Relaxed surfaces of BaCu2SnSe4 (P3121)

Miller indices refer to the conventional cell with roughly a = 6.7 Å, c = 16.6 Å. A slab's termination, or an adsorbate's site, needn't be the most stable one. Unless it was free, the lattice is the bulk crystal's, which may come from another functional.

A (10-11) slab (6 Ba, 12 Cu, 24 Se and 6 Sn atoms), relaxed in r2SCAN with the first 18 atoms held:
48
Lattice="6.6837 0 0 3.3418 17.5094 0 0 0 26.3719" pbc="T T F"
Sn 2.37 6.441 11.105
Se 4.66 10.158 11.15
Se 6.881 2.657 11.252
Se 4.914 6.305 11.445
Cu 2.358 10.704 11.669
Cu 4.957 16.264 12.457
Cu 6.052 4.517 12.669
Se 5.169 13.809 12.74
Se 3.697 0.003 12.776
Ba 8.547 14.529 13.009
Se 1.414 5.667 13.363
Ba 6.299 8.484 13.605
Se 8.097 11.3 13.847
Ba 1.863 2.439 14.201
Se 3.697 16.965 14.434
Se 5.169 3.159 14.47
Cu 6.052 12.451 14.54
Cu 4.957 0.704 14.753
Se 5.028 7.681 7.744
Ba 3.129 10.084 8.31
Se 4.635 13.084 8.329
Ba 5.298 4.602 8.771
Se 3.809 1.529 8.859
Se 1.962 5.022 9.028
Cu 3.016 14.195 9.626
Cu 2.113 2.777 9.849
Cu 5.697 8.123 9.906
Se 8.176 12.46 10.24
Se 3.575 16.301 10.441
Sn 5.613 12.476 10.575
Se 7.956 8.71 10.67
Sn 5.22 0.697 10.784
Cu 2.308 6.296 15.625
Se 4.918 10.657 15.837
Se 4.656 6.649 15.942
Se 6.874 14.405 15.93
Sn 2.337 10.556 16.156
Sn 5.245 16.4 16.434
Se 8.06 8.268 16.729
Cu 5.749 8.575 16.657
Sn 5.341 4.252 16.849
Se 3.713 0.704 16.856
Se 1.393 4.551 17.011
Cu 2.899 2.836 17.218
Cu 8.783 14.256 17.366
Se 8.695 12.029 18.244
Ba 5.354 12.749 18.222
Se 3.782 15.574 18.332

A (10-14) slab (12 Ba, 24 Cu, 48 Se and 12 Sn atoms), relaxed in r2SCAN:
96
Lattice="6.6837 0 0 0 28.4452 0 0 0 28.9721" pbc="T T F"
Se 3.427 9.736 7.916
Se 1.199 3.811 8.056
Se 0.529 13.057 8.247
Se 1.261 28.103 8.447
Se 5.119 6.476 8.467
Se 4.766 2.201 9.042
Ba 1.775 6.945 8.982
Sn 2.389 20.286 9.103
Cu 5.875 4.382 9.225
Sn 2.211 1.879 9.293
Sn 1.938 11.21 9.292
Cu 4.844 8.58 9.489
Cu 5.976 0.238 9.568
Cu 5.467 13.357 9.729
Se 5.006 20.133 9.666
Ba 2.756 25.531 9.676
Ba 2.009 15.375 10.04
Cu 5.918 22.215 10.143
Cu 6.062 18.142 10.326
Se 5.347 15.849 10.413
Se 1.536 22.567 10.357
Se 0.285 9.616 10.515
Se 3.561 12.594 10.863
Se 1.64 18.51 10.982
Se 4.707 27.597 11.279
Se 0.079 5.094 11.395
Se 3.602 8.168 11.597
Se 4.669 23.539 11.667
Se 1.662 1.756 11.837
Ba 5.011 2.315 12.413
Cu 1.516 8.996 12.515
Cu 2.35 23.54 12.453
Se 1.569 25.918 12.586
Cu 2.654 28.116 12.567
Sn 5.688 25.662 12.698
Sn 5.152 6.517 12.799
Ba 6.508 20.628 12.765
Cu 1.49 3.921 12.978
Sn 5.808 15.766 12.957
Ba 5.181 10.707 13.068
Cu 2.763 13.264 13.117
Cu 2.443 17.766 13.131
Se 1.649 15.431 13.286
Se 1.8 11.151 13.774
Se 4.763 17.94 13.823
Se 3.534 4.872 13.972
Se 0.141 7.891 14.196
Se 4.814 13.829 14.335
Se 1.472 22.882 14.637
Se 3.483 0.375 14.776
Se 0.192 3.394 15
Se 1.421 18.771 15.149
Se 5.142 25.561 15.198
Se 4.99 21.28 15.686
Cu 5.785 18.945 15.841
Cu 6.105 23.447 15.855
Ba 1.839 26.005 15.904
Cu 4.832 4.345 15.994
Sn 2.466 20.945 16.015
Sn 1.811 1.749 16.173
Ba 3.166 16.084 16.207
Sn 2.347 11.049 16.274
Cu 5.996 8.596 16.405
Se 4.911 10.794 16.386
Cu 5.692 13.171 16.519
Cu 4.858 27.715 16.457
Ba 1.67 5.951 16.559
Se 5.004 6.51 17.135
Se 1.327 13.172 17.305
Se 0.26 0.098 17.375
Se 3.421 3.172 17.577
Se 1.365 9.114 17.693
Se 4.982 18.201 17.99
Se 0.219 24.118 18.109
Se 3.627 27.096 18.457
Se 4.878 14.144 18.615
Cu 2.72 18.57 18.646
Se 2.005 20.863 18.559
Cu 2.577 14.497 18.829
Ba 5.35 21.336 18.933
Cu 2.125 23.355 19.243
Ba 6.097 11.181 19.296
Se 1.664 16.578 19.306
Cu 2.634 8.029 19.404
Cu 1.502 28.131 19.483
Cu 2.533 3.884 19.747
Sn 5.553 6.387 19.679
Sn 5.279 25.502 19.68
Se 1.424 6.065 19.93
Sn 5.731 16.425 19.869
Ba 5.117 1.321 19.99
Se 1.777 1.79 20.505
Se 4.603 8.608 20.525
Se 3.871 23.655 20.725
Se 4.541 4.455 20.916
Se 0.085 26.976 21.056

A (10-11) slab (12 Ba, 24 Cu, 48 Se and 12 Sn atoms), relaxed in r2SCAN with the first 30 atoms held:
96
Lattice="13.3673 0 0 3.3418 17.5094 0 0 0 26.7256" pbc="T T F"
Se 4.914 6.305 11.445
Se 11.598 6.305 11.445
Cu 2.358 10.704 11.669
Cu 9.042 10.704 11.669
Cu 4.957 16.264 12.457
Cu 11.641 16.264 12.457
Cu 6.052 4.517 12.669
Cu 12.736 4.517 12.669
Se 5.169 13.809 12.74
Se 11.853 13.809 12.74
Se 3.697 0.003 12.776
Se 10.381 0.003 12.776
Ba 8.547 14.529 13.009
Ba 15.231 14.529 13.009
Se 1.414 5.667 13.363
Se 8.097 5.667 13.363
Ba 6.299 8.484 13.605
Ba 12.982 8.484 13.605
Se 8.097 11.3 13.847
Se 14.781 11.3 13.847
Ba 1.863 2.439 14.201
Ba 8.547 2.439 14.201
Se 3.697 16.965 14.434
Se 10.381 16.965 14.434
Se 5.169 3.159 14.47
Se 11.853 3.159 14.47
Cu 6.052 12.451 14.54
Cu 12.736 12.451 14.54
Cu 4.957 0.704 14.753
Cu 11.641 0.704 14.753
Se 5.749 8.214 7.658
Ba 8.268 10.168 8.189
Se 11.122 12.808 8.281
Ba 3.331 10.095 8.353
Se 4.727 13.039 8.361
Se 3.873 1.653 8.848
Ba 5.418 4.665 8.812
Se 10.49 1.422 8.859
Se 8.8 5.023 8.903
Se 1.968 5.054 8.879
Ba 12.082 4.225 9.018
Cu 3.014 14.105 9.639
Cu 9.809 14.222 9.568
Cu 2.093 2.822 9.795
Cu 8.812 2.767 9.794
Cu 5.761 8.192 10.023
Se 14.816 12.403 10.19
Se 8.163 12.524 10.32
Se 3.601 16.237 10.408
Se 10.276 16.315 10.435
Cu 12.473 8.265 10.503
Se 14.763 8.664 10.541
Sn 12.228 12.435 10.539
Sn 5.604 12.432 10.657
Sn 11.922 0.607 10.787
Sn 5.226 0.719 10.775
Se 8.034 8.633 10.852
Sn 2.365 6.327 11.072
Sn 9.058 6.308 11.094
Se 6.898 2.689 11.198
Se 13.591 2.586 11.268
Se 4.66 10.12 11.287
Se 11.313 10.151 11.252
Cu 9.058 6.382 15.546
Cu 2.276 6.219 15.741
Se 4.92 10.654 15.83
Se 11.603 10.665 15.839
Se 11.394 6.669 15.858
Se 6.872 14.368 15.928
Se 13.548 14.394 15.925
Se 4.629 6.694 15.984
Sn 2.344 10.528 16.147
Sn 9.025 10.571 16.154
Sn 5.218 16.349 16.416
Sn 11.917 16.389 16.44
Cu 12.445 8.593 16.649
Sn 5.676 4.432 16.674
Se 14.745 8.245 16.742
Se 8.096 8.276 16.726
Cu 5.794 8.608 16.664
Se 3.568 0.719 16.775
Sn 11.944 4.272 16.849
Se 10.388 0.681 16.856
Se 1.287 4.412 16.907
Se 8.255 4.646 16.998
Cu 9.657 2.834 17.229
Cu 8.779 14.236 17.37
Cu 15.454 14.222 17.357
Cu 2.896 2.874 17.549
Se 15.367 11.994 18.229
Ba 5.349 12.726 18.233
Ba 12.035 12.742 18.233
Se 8.693 12.014 18.257
Se 3.766 15.54 18.324
Se 10.456 15.559 18.333
Se 4.787 3.427 18.759

A (10-12) slab (9 Ba, 18 Cu, 36 Se and 9 Sn atoms), relaxed in r2SCAN:
72
Lattice="6.6837 0 0 0 20.1765 0 0 0 29.4242" pbc="T T F"
Se 1.122 10.242 7.915
Se 4.432 7.543 8.195
Se 0.544 17.231 8.175
Se 1.753 3.347 8.783
Cu 2.503 8.645 8.859
Cu 6.585 2.118 8.965
Se 3.418 14.011 8.974
Sn 5.743 9.462 9.075
Ba 2.083 20 9.113
Se 5.32 0.281 9.381
Cu 5.475 17.884 9.524
Sn 1.93 15.855 9.787
Ba 6.387 5.496 10.043
Se 4.884 11.17 10.706
Ba 1.644 11.882 10.875
Cu 4.753 13.898 10.927
Se 3.578 17.597 10.86
Se 1.382 8.307 11.01
Cu 2.244 3.034 11.093
Se 0.272 14.808 11.526
Sn 5.759 1.095 11.809
Cu 6.016 9.344 11.848
Se 4.607 3.386 11.881
Se 1.601 0.871 12.153
Se 4.866 7.2 12.615
Cu 2.733 18.98 12.736
Se 1.309 4.596 12.842
Sn 2.331 6.939 13.007
Se 3.611 13.653 13.047
Cu 5.676 5.025 13.409
Cu 1.513 14.754 13.638
Ba 5.15 16.565 13.677
Se 4.768 19.891 13.735
Se 0.161 10.693 13.823
Se 1.781 17.2 14.058
Ba 3.009 2.381 14.712
Sn 5.197 12.469 14.712
Se 1.781 7.738 15.366
Se 0.161 14.245 15.601
Se 4.768 5.047 15.689
Ba 5.15 8.373 15.747
Cu 1.513 10.184 15.786
Cu 5.676 19.913 16.015
Se 3.611 11.285 16.377
Sn 2.331 17.999 16.417
Se 1.309 0.166 16.582
Cu 2.733 5.958 16.688
Se 4.866 17.738 16.809
Se 1.601 3.89 17.272
Se 4.607 1.375 17.543
Sn 5.759 3.667 17.616
Cu 6.016 15.594 17.576
Se 0.272 10.13 17.899
Cu 2.244 1.728 18.331
Se 1.382 16.632 18.414
Cu 4.753 11.04 18.498
Ba 1.644 13.056 18.549
Se 3.578 7.341 18.564
Se 4.884 13.768 18.718
Ba 6.387 19.442 19.381
Sn 1.93 9.083 19.637
Cu 5.475 7.054 19.9
Se 5.32 4.481 20.043
Ba 2.083 4.938 20.311
Sn 5.743 15.477 20.349
Cu 6.585 2.644 20.459
Se 3.418 10.928 20.45
Se 1.753 1.414 20.641
Cu 2.503 16.293 20.565
Se 0.544 7.707 21.249
Se 4.432 17.395 21.229
Se 1.122 14.696 21.51

A (0001) slab (6 Ba, 12 Cu, 24 Se and 6 Sn atoms), relaxed in r2SCAN with the first 22 atoms held:
48
Lattice="6.6837 0 0 0 11.5764 0 0 0 32.325" pbc="T T F"
Se 4.66 2.918 12.64
Se 1.318 8.706 12.64
Ba 2.957 0 13.408
Ba 6.299 5.788 13.408
Se 1.318 2.871 14.177
Se 4.66 8.659 14.177
Cu 5.7 2.561 14.863
Cu 2.358 8.35 14.863
Se 4.756 0.703 16.146
Se 1.414 6.491 16.146
Sn 2.37 4.104 16.163
Se 4.914 4.47 16.179
Sn 5.712 9.893 16.163
Se 1.572 10.258 16.179
Cu 2.71 0.429 17.462
Cu 6.052 6.217 17.462
Se 1.827 2.577 18.148
Se 5.169 8.365 18.148
Ba 5.205 2.561 18.917
Ba 1.863 8.349 18.917
Se 0.197 5.494 19.685
Se 3.539 11.282 19.685
Ba 5.33 9.101 8.393
Se 4.921 3.169 8.613
Se 1.952 8.948 8.552
Cu 5.845 4.91 9.844
Cu 2.465 10.84 9.887
Sn 5.725 1.836 10.546
Se 1.409 5.005 10.561
Sn 2.307 7.395 10.649
Se 1.545 1.298 10.651
Se 4.887 7.014 10.66
Se 4.738 10.942 10.74
Cu 2.363 3.217 11.919
Cu 5.671 9.005 11.96
Cu 1.611 3.63 20.355
Cu 4.968 9.44 20.4
Se 0.313 1.897 21.594
Se 3.746 3.813 21.574
Sn 5.343 5.907 21.713
Se 3.675 7.827 21.719
Sn 1.968 11.432 21.733
Se 0.308 9.478 21.767
Cu 4.739 1.77 22.401
Cu 1.446 7.497 22.473
Se 3.453 0.356 23.756
Se 0.178 5.962 23.755
Ba 1.872 3.224 23.945

A (01-11) slab (12 Ba, 24 Cu, 48 Se and 12 Sn atoms), relaxed in r2SCAN with the first 34 atoms held:
96
Lattice="13.3673 0 0 -3.3418 17.5094 0 0 0 26.7256" pbc="T T F"
Se 3.697 3.86 11.45
Se 10.381 3.86 11.45
Ba 1.863 1.067 11.857
Ba 8.547 1.067 11.857
Se 5.169 0.336 12.096
Se 11.853 0.336 12.096
Se 1.414 9.959 12.2
Se 8.097 9.959 12.2
Se 0.197 6.289 12.429
Se 6.881 6.289 12.429
Cu -0.632 8.627 12.376
Cu 6.052 8.627 12.376
Se 1.318 14.001 13.131
Se 8.002 14.001 13.131
Cu -0.984 14.751 13.196
Cu 5.7 14.751 13.196
Sn 5.286 4.513 13.363
Sn 11.97 4.513 13.363
Cu 2.358 11.784 13.53
Cu 9.042 11.784 13.53
Se -2.024 12.534 13.595
Se 4.66 12.534 13.595
Cu 6.052 0.399 14.35
Cu 12.736 0.399 14.35
Se 0.197 2.736 14.297
Se 6.881 2.736 14.297
Se -1.928 16.576 14.526
Se 4.756 16.576 14.526
Se -1.515 8.689 14.63
Se 5.169 8.689 14.63
Ba 1.863 7.959 14.869
Ba 8.547 7.959 14.869
Se 3.697 5.166 15.275
Se 10.381 5.166 15.275
Se 1.538 10.703 8.072
Se 8.206 10.781 8.102
Sn 2.395 3.188 8.314
Se 9.649 1.283 8.729
Cu -0.35 9.693 8.73
Cu 6.332 9.716 8.723
Se 3.54 0.944 8.822
Se 1.393 14.703 9.042
Se 7.883 14.96 9.021
Se 1.936 6.672 9.076
Se 8.606 6.69 9.167
Cu 6.253 16.618 9.379
Ba 5.336 5.937 9.489
Cu -0.298 16.261 9.483
Se 7.211 3.074 9.627
Ba 11.902 6.038 9.559
Se 0.187 3.147 9.725
Sn 2.271 9.085 9.896
Sn 8.947 9.115 9.89
Cu 11.312 2.026 10.182
Cu 5.105 2.142 10.307
Se 4.855 9.177 10.334
Se 11.524 9.272 10.361
Ba -0.245 12.39 10.69
Ba 6.42 12.399 10.691
Cu 1.529 4.969 10.777
Cu 8.183 4.828 10.88
Se -1.863 15.281 10.987
Se 4.872 15.337 10.98
Sn 8.94 15.5 11.244
Sn 2.305 15.476 11.25
Sn -1.083 11.034 15.481
Sn 5.645 11.059 15.475
Se 8.213 11.196 15.745
Se 1.48 11.256 15.739
Cu 8.182 4.202 15.844
Cu 1.531 4.05 15.954
Ba 9.774 14.119 16.038
Ba 3.084 14.163 16.033
Cu 5.106 6.887 16.417
Se 8.185 17.252 16.367
Se 1.509 17.369 16.388
Cu 11.311 7 16.541
Sn -1.072 17.442 16.826
Sn 5.605 17.428 16.839
Se 0.188 5.875 17.002
Se 7.212 5.955 17.1
Ba 11.901 2.983 17.165
Ba 5.339 3.092 17.238
Cu 3.045 10.272 17.244
Cu 9.595 9.917 17.347
Se 8.612 2.349 17.551
Se 1.927 2.34 17.657
Se -2.135 11.567 17.709
Se 4.728 11.841 17.677
Se 3.541 8.081 17.905
Se 9.646 7.741 17.994
Cu 9.686 16.811 17.988
Cu 2.979 16.854 18.011
Sn 2.397 5.837 18.411
Se -1.792 15.777 18.62
Se 4.851 15.81 18.659

A (11-20) slab (12 Ba, 24 Cu, 48 Se and 12 Sn atoms), relaxed in r2SCAN with the first 43 atoms held:
96
Lattice="11.5764 0 0 0 16.525 0 0 0 29.0087" pbc="T T F"
Se 8.706 4.74 12.204
Se 2.871 6.277 12.204
Se 5.086 2.77 12.3
Se 6.491 8.246 12.3
Se 1.318 2.738 12.459
Se 10.258 8.279 12.459
Cu 3.656 12.472 12.502
Cu 7.921 15.07 12.502
Ba 3.228 0 12.75
Se 9 0.769 12.713
Se 2.577 10.248 12.713
Ba 8.349 11.017 12.75
Sn 0 13.771 12.83
Cu 3.227 4.053 13.244
Cu 8.35 6.963 13.244
Sn 7.472 2.754 13.256
Sn 4.104 8.263 13.256
Cu 11.148 1.455 13.596
Cu 0.429 9.562 13.596
Ba 0 5.508 13.843
Se 11.282 11.785 14.425
Se 0.294 15.756 14.425
Se 3.767 13.755 14.584
Se 7.809 13.787 14.584
Se 2.918 4.74 15.546
Se 8.659 6.277 15.546
Se 10.874 2.77 15.642
Se 0.703 8.246 15.642
Se 7.107 2.738 15.801
Se 4.47 8.279 15.801
Cu 9.444 12.472 15.844
Cu 2.133 15.07 15.844
Ba 9.016 0 16.092
Se 3.212 0.769 16.055
Se 8.365 10.248 16.055
Ba 2.561 11.017 16.092
Sn 5.788 13.771 16.172
Sn 1.684 2.754 16.598
Cu 9.015 4.053 16.586
Cu 2.561 6.963 16.586
Sn 9.893 8.263 16.598
Cu 5.36 1.455 16.938
Cu 6.217 9.562 16.938
Se 3.745 13.731 7.94
Se 7.831 13.811 7.94
Se 10.764 2.631 8.883
Se 2.764 4.85 8.907
Se 8.812 6.167 8.907
Se 0.812 8.386 8.883
Se 7.084 2.708 9.125
Se 4.493 8.309 9.125
Ba 8.83 0.103 9.44
Se 3.18 0.939 9.376
Se 8.397 10.078 9.376
Ba 2.747 10.914 9.44
Sn 5.788 13.771 9.424
Cu 8.814 12.352 9.467
Cu 2.762 15.19 9.467
Sn 1.497 2.892 9.854
Cu 9.008 3.967 9.872
Cu 2.568 7.049 9.872
Sn 10.079 8.125 9.854
Cu 5.36 1.536 10.205
Cu 6.217 9.481 10.205
Ba 5.788 5.508 10.28
Se 5.546 11.805 11.105
Se 6.031 15.736 11.105
Se 2.012 13.722 11.225
Se 9.565 13.819 11.225
Ba 5.788 5.508 17.303
Se 5.551 11.787 17.774
Se 6.026 15.755 17.774
Se 2.021 13.763 18.004
Se 9.555 13.778 18.004
Ba 0 5.508 18.545
Cu 3.476 12.109 18.842
Cu 8.1 15.433 18.842
Se 8.569 4.759 18.923
Se 3.007 6.258 18.923
Se 5.215 2.611 19.088
Se 6.362 8.406 19.088
Se 8.96 1.049 19.239
Se 1.221 2.609 19.179
Cu 3.27 3.925 19.227
Cu 8.306 7.092 19.227
Se 10.356 8.408 19.179
Se 2.616 9.967 19.239
Ba 3.186 0.022 19.318
Ba 8.391 10.994 19.318
Sn 0 13.771 19.665
Cu 11.175 0.863 19.887
Cu 0.401 10.153 19.887
Sn 7.514 2.865 20.553
Sn 4.062 8.152 20.553
Se 10.997 11.808 21.166
Se 0.58 15.734 21.166

A (10-13) slab (9 Ba, 18 Cu, 36 Se and 9 Sn atoms), relaxed in r2SCAN with the first 24 atoms held:
72
Lattice="6.6837 0 0 3.3418 23.971 0 0 0 27.1572" pbc="T T F"
Ba 6.299 3.402 11.89
Se 7.039 14.766 12.504
Cu 2.358 0.543 12.602
Se 3.539 11.709 12.65
Sn 9.053 22.501 12.725
Se 4.914 22.225 12.965
Cu 6.052 20.075 13.24
Se 4.66 0.792 13.312
Se 1.414 5.798 13.389
Cu 4.957 15.731 13.356
Se 5.169 8.535 13.547
Ba 8.547 17.527 13.656
Sn 1.944 13.291 13.885
Ba 1.863 9.054 14.115
Se 5.169 18.046 14.223
Cu 4.957 10.85 14.414
Se 8.097 20.783 14.381
Se 1.318 1.818 14.459
Cu 6.052 6.506 14.531
Se 4.914 4.356 14.806
Sn 2.37 4.081 15.046
Se 3.539 14.872 15.121
Cu 5.7 2.067 15.169
Se 7.039 11.815 15.267
Sn 2.259 2.494 8.276
Ba 2.816 7.642 8.254
Se 3.821 19.136 8.472
Se 6.78 15.867 8.629
Se 4.869 2.432 8.876
Cu 5.817 4.54 9.011
Se 1.425 4.955 9.189
Se 4.658 9.998 9.374
Se 1.851 12.751 9.407
Cu 5.951 0.547 9.789
Sn 5.27 17.498 9.79
Ba 5.278 21.737 9.829
Cu 8.765 19.71 9.878
Ba 5.189 13.311 10.062
Se 8.592 22.261 10.174
Cu 8.261 14.951 10.328
Se 1.508 1.047 10.398
Se 4.592 6.067 10.392
Cu 2.623 10.846 10.527
Se 1.51 8.612 10.882
Sn 5.633 8.336 11.046
Se 6.874 19.102 11.122
Cu 2.243 6.205 11.152
Se 3.667 16.056 11.264
Ba 6.434 23.237 15.852
Se 3.687 10.515 16.495
Se 6.897 7.496 16.626
Cu 9.041 20.251 16.75
Sn 5.642 18.258 16.752
Se 8.187 18.046 17.015
Se 4.681 20.63 17.12
Cu 2.616 15.847 17.185
Se 4.902 1.66 17.386
Cu 8.25 11.644 17.413
Se 1.947 4.316 17.592
Ba 5.191 13.34 17.721
Cu 2.11 6.919 17.871
Cu 2.624 2.034 18.007
Ba 5.321 4.895 17.959
Sn 5.289 9.106 17.973
Se 8.519 13.868 18.166
Se 4.602 16.578 18.285
Se 8.162 21.671 18.494
Cu 5.865 21.965 18.63
Se 1.703 0.155 19.04
Se 6.816 10.72 19.128
Sn 5.745 0.015 19.319
Se 3.842 7.471 19.292
